Relaxed structures: amorphous Er0.5Zn0.5O0.91N0.23 on GaN

The learned potential PET-MAD made the insulator by melting and quenching. DFT then relaxed each cell, the stacks only partly.

A cell of the glass alone (Er27N13O48Zn27), relaxed in r2SCAN:
115
Lattice="11.5756 -0.106 0.0792 -0.106 11.6794 -0.0645 0.0792 -0.0645 11.7754" pbc="T T T"
Zn 9.866 8.215 0.243
Er 0.542 5.783 0.278
O 2.241 4.315 0.507
O 4.852 8.846 0.496
Zn 4.475 1.713 0.601
Er 4.357 4.872 0.713
O 8.018 2.041 0.959
N 3.787 11.589 1.124
Er 8.192 6.161 1.183
O 1.637 7.468 1.268
Er 2.893 9.31 1.258
Er 6.751 9.341 1.415
Er 10.827 11.168 1.364
O 8.629 10.727 1.527
Er 10.233 2.781 1.629
Zn 2.278 0.733 1.767
N 0.841 1.945 1.79
O 6.219 5.28 1.794
Er 6.675 3.18 2.227
O 0.007 4.759 2.241
N 10.09 7.281 2.249
Zn 0.145 8.358 2.314
O 0.97 10.123 2.279
N 4.262 2.775 2.35
O 8.713 4.228 2.527
Er 1.911 3.806 2.616
O 3.61 5.695 2.611
O 7.191 7.599 2.666
O 10.209 0.872 3.083
Zn 2.448 7.071 3.119
O 6.073 10.631 3.124
Zn 9.071 8.392 3.328
O 3.55 8.738 3.298
Er 4.629 0.626 3.484
Er 5.558 6.377 3.646
Er 8.277 -0.074 3.693
O 2.302 0.475 3.787
Zn 0.389 1.196 3.843
O 6.679 1.594 3.796
Zn 4.382 3.751 3.952
Er 11.005 5.843 4.077
O 0.922 7.577 4.253
Er 2.103 10.102 4.34
Zn 8.293 4.268 4.411
O 6.437 4.404 4.529
Zn 5.258 9.451 4.507
O 8.607 9.733 4.497
O 1.269 4.437 4.695
O 4.123 5.232 5.151
O 4.065 10.885 5.205
O 4.066 2.329 5.352
N 5.979 7.905 5.431
O 9.756 4.534 5.47
Zn 7.821 8.316 5.519
Zn 2.266 2.737 5.642
O 9.551 7.338 5.604
O 0.422 10.321 5.593
Zn 6.884 1.574 5.705
O 0.568 1.807 5.715
O 8.519 0.647 5.783
Er 2.388 5.838 6.278
Er 0.048 8.335 6.452
Zn 4.386 0.614 6.622
Er 11.385 3.677 6.623
Er 5.375 3.993 6.559
O 0.143 6.024 6.636
O 2.255 7.99 6.848
Zn 5.367 7.159 7.008
Er 0.721 0.087 7.177
N 5.847 1.736 7.272
O 1.956 3.887 7.27
Er 9.157 6.048 7.294
O 7.268 4.483 7.635
O 2.882 -0.039 7.785
Er 8.626 0.252 7.837
N 4.565 5.666 7.882
O 10.585 0.845 8.172
Er 2.85 9.467 8.273
O 0.606 9.834 8.272
O 10.417 7.549 8.368
Zn 8.46 3.251 8.456
O 7.453 7.088 8.473
N 10.21 4.118 8.552
Zn 0.188 6.397 8.75
O 8.651 10.095 8.8
Zn 6.157 1.507 9.12
Zn 1.621 3.923 9.224
O 5.076 9.118 9.171
Zn 2.91 1.203 9.326
Zn 3.297 5.909 9.251
Zn 10.401 9.319 9.324
Er 6.407 5.55 9.398
N 8.091 1.689 9.629
Er 7.239 8.84 9.755
N 1.402 2.135 9.864
N 1.534 5.752 9.864
Er 10.762 2.088 9.953
O 4.62 0.97 10.095
Zn 9.792 4.914 10.305
N 2.75 9.367 10.57
Zn 4.16 7.939 10.656
Zn 0.941 9.512 10.734
O 4.727 6.122 10.755
O 7.868 4.841 10.919
Er 4.651 10.697 10.896
Zn 7.474 2.961 11.089
O 6.742 10.52 11.181
N 10.761 9.71 11.255
O 10.928 3.646 11.527
O 10.254 6.313 11.458
Er 8.434 0.221 11.561
O 5.648 3.101 11.741
O 7.903 7.941 11.662
O 10.447 0.934 11.761
Zn 1.406 2.56 11.758

A cell of the glass alone (Er27N13O48Zn27), relaxed in r2SCAN:
115
Lattice="11.9885 0.0419 -0.0137 0.0419 11.8198 0.0492 -0.0137 0.0492 11.6322" pbc="T T T"
Zn 2.336 7.348 0.1
O 5.942 9.928 0.076
O 8.683 4.908 0.225
O 2.562 10.455 0.356
O 9.995 2.066 0.522
N 1.293 1.498 0.651
Zn 0.808 9.622 0.734
Er 7.911 2.918 0.911
O 9.591 7.869 0.893
Zn 4.859 2.366 1.002
O 4.003 7.695 1.066
Zn 11.458 7.201 1.153
Er 3.589 5.004 1.436
Er 6.302 11.702 1.402
O 11.568 10.856 1.703
Er 9.607 9.85 1.753
Zn 0.115 4.702 1.868
Zn 2.635 1.036 2.009
Er 11.467 1.3 2.003
O 3.379 2.959 2.14
Er 8.808 6.039 2.067
Er 3.567 9.647 2.123
O 6.426 2.083 2.308
Zn 5.465 7.242 2.358
O 1.575 8.676 2.502
O 4.342 11.753 2.507
O 1.904 5.333 2.699
N 5.337 5.442 2.745
O 10.919 6.17 2.675
O 7.82 10.647 2.735
O 11.852 3.251 2.984
O 8.494 4.082 3.018
O 5.373 8.851 3.343
O 1.156 0.649 3.429
Zn 6.443 3.874 3.366
Zn 1.489 7.021 3.449
O 9.902 1.276 3.592
O 10.553 9.24 3.676
O 8.271 7.109 3.837
Er 0.648 10.317 3.781
Zn 8.551 0.103 3.964
Er 1.867 3.147 4.109
O 2.841 10.295 4.191
Er 10.195 3.274 4.5
Er 4.237 0.089 4.634
Er 10.588 7.24 4.622
Er 7.249 8.913 4.663
Er 4.766 5.846 4.923
Zn 4.007 9.022 4.924
O 3.175 1.784 5.187
O 0.68 7.058 5.155
Zn 0.114 0.795 5.423
N 6.197 4.183 5.387
O 3.048 4.572 5.507
Zn 10.049 10.032 5.505
O 8.218 10.812 5.539
N 0.192 2.629 5.561
Zn 7.197 2.552 5.74
O 10.084 5.35 5.692
Er 7.884 5.747 5.757
O 6.34 7.226 5.806
O 3.574 7.487 5.827
N 11.788 10.851 5.802
O 5.793 1.204 5.86
O 5.291 10.141 5.899
O 9.187 8.18 6.048
N 8.959 2.519 6.379
Er 4.46 3.017 6.372
Er 1.978 6.271 6.702
Er 6.713 11.39 7.133
Zn 0.231 3.332 7.188
Zn 9.602 1.128 7.474
Er 5.166 8.152 7.491
Zn 10.408 5.757 7.624
Zn 11.342 10.838 7.654
O 8.281 5.396 7.911
Zn 8.772 8.609 7.852
O 6.999 9.376 7.921
Zn 8.635 3.476 8.03
O 0.32 4.944 7.972
O 4.282 6.074 7.982
O 1.526 7.32 8.451
O 10.357 9.519 8.488
Zn 0.831 0.755 8.649
N 4.763 2.889 8.582
O 8.112 0.321 8.744
N 11.026 0.753 8.672
Zn 3.51 1.642 8.932
O 5.69 11.545 9.1
N 2.463 0.173 9.206
O 10.435 6.535 9.426
Zn 3.192 7.231 9.352
N 4.373 8.723 9.484
Er 4.734 4.86 9.768
Er 6.268 1.672 9.934
O 8.75 3.011 9.866
Er 0.586 6.016 9.902
O 8.292 8.18 9.863
Er 8.189 6.056 10.026
Er 7.387 10.168 10.028
Er 4.138 10.705 10.317
Er 9.528 0.79 10.443
Er 10.374 8.61 10.357
O 6.149 6.322 10.524
N 2.906 5.669 10.862
Zn 1.877 0.392 11.026
Zn 5.273 7.96 11.035
Zn 10.204 3.851 11.098
O 9.357 10.501 11.194
O 5.923 3.465 11.342
O 4.803 0.85 11.427
N 0.475 7.982 11.398
N 11.866 4.693 11.54
O 7.562 0.918 11.559
Zn 1.001 3.192 11.581

A cell of the glass alone (Er27N13O48Zn27), relaxed in r2SCAN:
115
Lattice="11.8258 -0.237 -0.1363 -0.237 11.5443 0.168 -0.1363 0.168 12.354" pbc="T T T"
O 5.775 -0.089 0.036
O 10.342 3.6 0.045
Er 6.435 6.297 0.165
O 10.855 7.017 0.231
Zn 11.552 5.21 0.336
O 3.444 2.247 0.574
Zn 7.449 9.154 0.561
O 7.291 2.53 0.652
O 0.225 10.449 0.827
Er 2.218 0.414 0.869
O 8.197 7.361 1.026
Er 7.874 0.427 1.096
N 1.954 7.608 1.057
Zn 10.455 11.09 1.173
Er 2.167 3.773 1.417
O 0.989 1.997 1.84
Zn 9.998 7.719 1.797
O 5.898 5.088 1.858
Zn 2.919 8.957 1.962
N 9.792 0.812 2.067
Zn 5.154 11.038 2.136
Er 10.549 2.997 2.178
O 0.354 4.945 2.271
O 6.905 9.984 2.255
N 3.28 10.75 2.407
O 6.497 1.014 2.697
O 8.88 4.237 2.709
Er 6.943 3.297 2.799
O 3.018 4.915 3.053
Er 1.639 6.549 3.086
O 3.651 7.688 3.471
N 9.679 8.127 3.582
Zn 0.684 1.456 3.665
Er 4.897 5.809 3.697
Er 8.456 6.052 3.829
Zn 10.005 0.537 4.002
Zn 11.284 9.005 4.11
Er 7.865 9.369 4.051
Zn 3.035 10.707 4.238
N 10.977 2.332 4.33
O 6.761 4.874 4.374
Zn 5.014 8.652 4.351
O 11.516 10.863 4.415
O 5.246 2.538 4.525
N 6.64 7.598 4.633
Er 6.619 0.742 4.82
O 0.796 7.79 4.763
Zn 3.549 2.233 4.873
O 7.791 2.516 5.004
O 5.42 10.327 5.088
N 1.845 1.94 5.243
O 8.335 11.153 5.232
Zn 0.661 3.523 5.289
O 9.709 5.404 5.375
Er 9.583 3.286 5.715
O 4.628 5.459 5.931
N 2.607 10.477 5.986
Er 6.167 3.791 6.102
Er 1.077 0.083 6.152
Er 11.36 6.492 6.243
Zn 1.993 8.629 6.159
Zn 6.142 6.925 6.348
N 0.858 4.951 6.545
O 6.526 0.519 7.137
Er 3.095 4.594 7.214
Er 4.606 10.326 7.233
Zn 8.072 11.331 7.253
O 10.473 2.205 7.476
O 4.579 3.011 7.501
O 0.407 8.646 7.502
O 3.441 8.409 7.648
O 7.705 3.849 7.683
O 9.946 6.858 7.834
Zn 0.234 3.694 7.886
O 9.552 10.643 8.116
O 6.423 6.74 8.194
O 0.771 11.565 8.49
Zn 11.026 0.574 8.582
Zn 9.005 2.653 8.688
Er 10.436 8.757 8.708
Er 6.139 2.071 8.82
Er 8.372 5.823 8.807
O 3.388 11.04 8.812
Er 1.841 9.523 8.997
N 3.334 5.651 9.065
O 5.693 9.639 9.083
N 1.337 3.164 9.328
Er 4.564 7.524 9.269
Er 2.572 1.269 9.404
O 9.799 4.184 9.689
O 8.785 8.057 9.952
Zn 7.163 8.927 9.98
O 4.672 1.287 10.144
N 7.979 1.712 10.065
Zn 2.016 4.804 10.131
Zn 4.661 4.787 10.075
N 11.077 0.858 10.544
O 0.119 9.265 10.457
O 5.988 3.644 10.551
O 3.213 8.772 10.551
Zn 9.192 0.405 10.709
Er 11.415 3.041 10.679
Er 4.502 10.573 10.788
O 7.767 5.741 11.061
Zn 0.1 11.121 11.176
O 2.146 11.542 11.317
Er 8.218 3.62 11.362
O 4.487 6.328 11.423
Zn 9.045 7.149 11.625
O 6.04 8.644 11.616
O 1.116 4.696 11.875
Er 5.209 2.171 12.035
Zn 3.049 7.421 12.006
O 8.638 10.659 12.321
Zn 0.429 8.705 12.374

A cell of the glass alone (Er27N13O48Zn27), relaxed in r2SCAN:
115
Lattice="11.624 -0.1271 0.0873 -0.1271 11.5641 0.1976 0.0873 0.1976 11.7134" pbc="T T T"
O 4.231 3.993 0.263
Zn 2.359 4.516 0.303
Er 9.839 6.451 0.416
Zn 9.869 0.801 0.619
O 6.464 9.718 0.908
O 8.238 5.151 0.974
Zn 3.345 -0.003 1.132
O 0.535 4.199 1.054
O 0.116 7.377 1.149
N 1.45 10.488 1.104
Zn 0.953 0.896 1.179
Er 6.73 0.296 1.488
O 9.145 2.375 1.544
O 2.645 6.127 1.484
O 5.562 6.216 1.554
Zn 2.633 9.11 1.805
O 9.309 10.696 1.753
N 6.153 2.534 1.936
Zn 5.144 4.274 1.992
Er 11.126 9.298 2.001
O 9.181 7.789 2.066
O 2.603 1.502 2.177
Er 7.395 6.336 2.619
Er 10.837 3.165 2.731
Er 0.906 6.116 2.712
Zn 5.403 9.208 2.68
Zn 4.042 6.731 2.763
O 4.7 11.253 2.832
O 11.495 1.031 2.88
Zn 4.509 1.801 2.853
Zn 7.658 3.035 3.168
O 10.477 5.256 3.199
Zn 8.255 9.481 3.183
N 3.637 8.558 3.365
O 0.416 8.162 3.592
N 6.805 8.284 3.602
O 7.477 11.418 3.63
O 4.326 4.983 3.709
Zn 10.079 7.211 3.677
Er 9.739 0.302 3.999
O 10.008 9.731 4.123
Er 1.644 1.202 4.209
O 9.28 2.484 4.29
O 0.95 3.346 4.318
N 7.433 4.71 4.293
O 3.758 2.217 4.571
Zn 4.018 10.631 4.574
O 1.678 6.128 4.893
Er 2.11 8.4 4.912
O 2.045 10.679 5.004
Er 2.869 4.26 5.05
Zn 9.211 5.004 5.065
Zn 5.783 4.661 5.152
Zn 6.546 8.208 5.37
Zn 6.71 11.303 5.396
N 9.911 6.913 5.54
O 11.326 0.719 5.692
Zn 10.629 8.799 5.682
Zn 11.298 2.679 5.844
O 8.536 0.311 5.986
Zn 11.526 5.753 6.005
N 5.011 11.099 6.184
Er 8.498 2.476 6.427
Er 4.513 1.685 6.528
O 4.547 4.173 6.539
O 2.255 1.523 6.609
N 10.239 4.097 6.603
Zn 8.494 7.322 6.714
O 2.854 8.943 7.07
N 6.714 8.04 7.172
Er 1.546 10.887 7.195
N 11.347 9.349 7.341
O 6.557 2.382 7.42
Er 9.947 11.222 7.623
O 0.708 6.278 7.67
Er 4.981 9.43 7.778
Zn 1.23 8.134 7.862
O 9.18 1.571 8.323
O 9.192 6.745 8.443
O 0.16 0.512 8.504
Er 1.788 2.011 8.616
O 3.942 2.39 8.698
Er 5.474 3.907 8.678
Er 10.52 5.03 8.763
Zn 1.819 5.398 8.925
O 0.675 3.776 9.17
O 5.56 11.039 9.204
Er 7.301 0.958 9.269
Er 7.226 7.313 9.304
O 8.928 10.243 9.32
O 2.485 11.49 9.26
Er 10.412 8.424 9.429
O 1.058 8.96 9.636
Zn 4.238 0.74 9.723
Zn 10.481 1.701 9.699
O 6.15 5.595 9.832
O 5.388 8.319 9.817
O 6.541 2.768 10.217
O 9.768 3.738 10.406
N 2.786 5.862 10.373
O 11.199 6.515 10.361
Er 0.802 10.917 10.648
O 8.611 7.891 10.889
Zn 11.638 3.413 11.231
Er 4.677 6.501 11.248
Er 1.557 7.523 11.188
Er 4.992 9.941 11.169
O 8.141 0.697 11.279
N 11.637 1.375 11.29
O 10.746 9.558 11.44
Er 8.612 9.987 11.545
N 4.841 0.593 11.564
Zn 5.08 2.492 11.697
Er 8.054 3.517 11.7
O 3.496 8.55 11.814

A cell of the glass alone (Er27N13O48Zn27), relaxed in r2SCAN:
115
Lattice="11.5927 -0.3656 -0.2626 -0.3656 11.6515 0.0189 -0.2626 0.0189 11.8394" pbc="T T T"
Zn 5.633 6.574 -0.111
Zn 7.865 10.437 -0.07
O 2.149 9.724 -0.005
Er -0.226 9.657 0.166
O 10.492 1.642 0.289
O 8.273 3.377 0.322
Er 3.164 4.651 0.4
O 1.706 6.436 0.462
Er 4.7 10.549 0.457
Er 1.091 1.914 0.631
O 6.948 0.074 0.728
Er 8.867 7.329 0.875
O 9.315 9.647 1.008
O 3.502 0.517 1.129
O 10.394 5.661 1.085
O 0.208 11.504 1.202
O 4.896 5.559 1.448
O 2.522 3.13 1.785
O 5.872 2.672 1.895
Er 9.967 3.353 1.857
Er 10.326 0.003 2.076
O 0.416 8.796 2.123
Er 1.957 10.497 2.139
O 7.16 6.966 2.263
O 4.007 9.591 2.449
Zn 7.129 1.177 2.521
Er 0.763 6.64 2.465
Er 6.596 4.62 2.676
Er 4.987 7.498 2.749
O 8.946 1.612 2.785
Er 3.983 1.836 2.808
O 0.226 1.925 2.919
O 8.711 4.412 3.264
O 2.903 6.721 3.313
Zn 1.467 3.33 3.485
O 0.15 4.739 3.504
Zn 10.944 8.615 3.559
O 2.866 0.145 3.818
O 5.727 0.636 3.797
O 10.846 10.557 3.802
Zn 7.522 8.118 3.901
Zn 3.575 5.07 4.089
O 5.413 5.716 4.145
Zn 9.517 5.932 4.053
N 9.326 7.79 4.197
Zn 0.998 0.764 4.363
Er 4.478 10.379 4.38
O 0.38 7.318 4.541
N 3.054 3.345 4.625
N 5.922 8.753 4.647
O 6.657 3.326 4.698
Zn 2.25 7.626 4.993
Er 8.786 3.11 5.158
Zn 5.698 1.751 5.365
O 2.825 9.403 5.504
Er 0.575 5.301 5.646
Zn 10.14 10.958 5.626
N 9.555 1.077 5.721
O 10.07 4.896 5.694
Zn 5.835 4.76 5.752
Zn 9.657 7.87 6.094
N 1.032 0.665 6.346
Zn 1.794 10.83 6.272
Zn 8.12 0.316 6.528
Er 2.692 2.393 6.586
Zn 11.13 1.598 6.688
N 2.256 6.593 6.699
Er 6.933 8.981 6.717
O 9.115 9.737 6.812
O 0.692 3.511 6.92
N 4.837 1.879 7.017
O 8.237 3.621 7.215
Zn 3.514 5.361 7.32
N 6.326 11.063 7.264
N 5.355 4.924 7.579
O 10.777 7.348 7.551
Er 3.431 8.496 7.553
Zn 4.927 0.1 7.711
N 8.155 7.152 7.65
Er 9.547 5.356 7.807
O 3.001 10.663 7.838
Zn 6.475 6.389 7.953
Er 6.488 2.946 8.147
O 5.452 8.21 8.21
Zn 0.991 7.155 8.258
O 2.915 3.686 8.412
O 10.704 1.829 8.812
Er 9.476 8.64 8.887
O 0.115 5.54 9.049
Zn 7.005 11.302 9.104
Er 0.931 3.567 9.205
N 2.078 8.439 9.235
Zn -0.23 0.565 9.575
Zn 4.366 4.322 9.601
Er 1.929 10.583 9.741
O 7.392 1.499 9.774
O 9.4 4.521 9.93
O -0.418 10.428 9.878
N 7.717 9.773 9.983
O 6.234 3.899 10.071
Zn 6.061 8.699 10.104
O 1.495 1.241 10.356
Er 9.254 2.418 10.382
O 3.936 11.464 10.37
O 3.759 5.874 10.576
Zn 7.716 4.907 10.828
O 10.119 7.59 10.817
Er 11.147 5.572 10.902
Zn 3.331 1.311 11.036
Er 2.779 7.774 11.139
O 4.034 3.03 11.244
O 7.244 6.658 11.252
O 0.706 3.931 11.364
Er 6.149 2.307 11.621
N 4.867 8.513 11.673

A cell of the glass alone (Er27N13O48Zn27), relaxed in r2SCAN:
115
Lattice="11.8514 -0.0678 -0.277 -0.0678 11.5455 -0.0221 -0.277 -0.0221 11.6565" pbc="T T T"
O 9.917 3.523 -0.007
O 3.64 10.211 0.02
N 11.463 6.827 0.138
Er 5.481 11.469 0.276
Zn 1.131 8.161 0.447
O 7.716 0.591 0.47
O 9.522 9.502 0.459
Er 11.394 11.115 0.513
O 3.185 3.983 0.739
N 1.582 0.663 0.827
O 6.586 9.49 0.902
Zn 3.481 5.931 0.991
O 6.985 3.915 1.117
N 5.385 6.586 1.085
Zn 5.086 2.929 1.183
Er 8.669 2.443 1.381
Er 9.738 7.646 1.654
Zn 0.546 6.09 1.849
O 0.83 9.47 1.923
O 10.223 0.695 1.965
Zn 1.23 1.941 2.054
Er 2.801 10.629 2.063
Er 8.405 10.776 2.088
O 4.797 0.069 2.32
Zn 2.76 3.881 2.692
Er 6.186 5.208 2.71
Er 5.968 8.296 2.669
O 3.877 8.858 2.711
N 2.15 5.746 2.761
O 8.03 7.172 2.913
O 4.75 3.612 3.022
O 11.183 6.77 3.174
Zn 2.944 7.377 3.25
O 9.949 9.319 3.231
O 9.516 3.282 3.264
O 7.687 0.998 3.358
Zn 10.985 1.965 3.388
N 1.111 2.855 3.633
O 7.065 9.854 3.794
Er 0.205 8.966 3.989
Er 9.794 5.31 4.073
Er 5.73 0.088 4.233
O 7.585 4.794 4.252
O 5.46 6.766 4.285
O 1.693 10.819 4.503
Er 8.529 8.511 4.806
O 4.169 1.398 4.948
Er 7.916 2.825 4.913
Zn 8.555 0.165 5.046
Zn 4.622 3.277 4.976
Er 1.462 5.324 4.972
O 10.336 1.183 5.114
Er 2.096 1.412 5.105
O 2.062 7.577 5.104
O 3.205 4.428 5.617
O 11.362 4.789 5.599
Zn 4.093 7.436 5.616
O 9.091 6.522 5.67
O 6.963 1.024 5.845
Er 6.712 5.996 5.918
O 9.113 10.229 5.993
O -0.103 9.391 6.103
Zn 10.894 11.046 6.119
O 4.295 9.297 6.208
O 6.058 3.822 6.267
Er 2.241 9.737 6.488
O 9.064 3.57 6.571
O 1.308 2.442 6.779
Er 11.073 2.474 6.803
N 7.25 8.03 6.916
O 4.893 6.527 7.163
Zn 6.178 1.976 7.314
Er 10.093 5.478 7.288
Zn 11.489 8.3 7.384
Zn 8.36 9.378 7.609
O 11.284 0.541 7.727
Er 4.136 4.544 7.71
O 4.38 2.173 8.059
Er 5.349 8.726 8.065
N 2.624 11.274 8.116
Zn 2.265 1.616 8.262
O 1.392 8.594 8.279
Zn 8.18 3.502 8.371
O 2.229 5.382 8.482
Zn 7.449 7.009 8.629
O 10.612 7.15 8.564
Zn 4.465 0.279 8.729
N 10.904 3.852 8.839
O 8.414 5.352 8.88
N 7.296 2.007 8.979
Zn 0.928 4.196 9.126
Zn 10.584 11.044 9.092
Zn 2.359 7.091 9.23
N 8.978 9.946 9.241
O 3.646 8.573 9.347
O 5.766 10.831 9.619
O 1.999 2.741 9.847
N 5.105 4.592 9.769
Er 2.074 10.026 9.823
Zn 5.686 2.687 9.903
Er 7.89 0.204 10.013
N 6.255 7.667 9.992
Zn 10.496 2.479 10.131
Er 10.181 8.407 10.285
Zn 3.506 3.888 10.543
O 10.136 0.717 10.609
Er 9.982 5.282 10.61
O -0.002 9.828 10.692
Er 6.443 5.629 11.135
Zn 7.442 8.662 11.14
N 4.499 1.829 11.28
Er 4.48 8.276 11.311
Zn 2.551 1.646 11.435
O 8.53 6.754 11.432
O 2.417 7.307 11.354
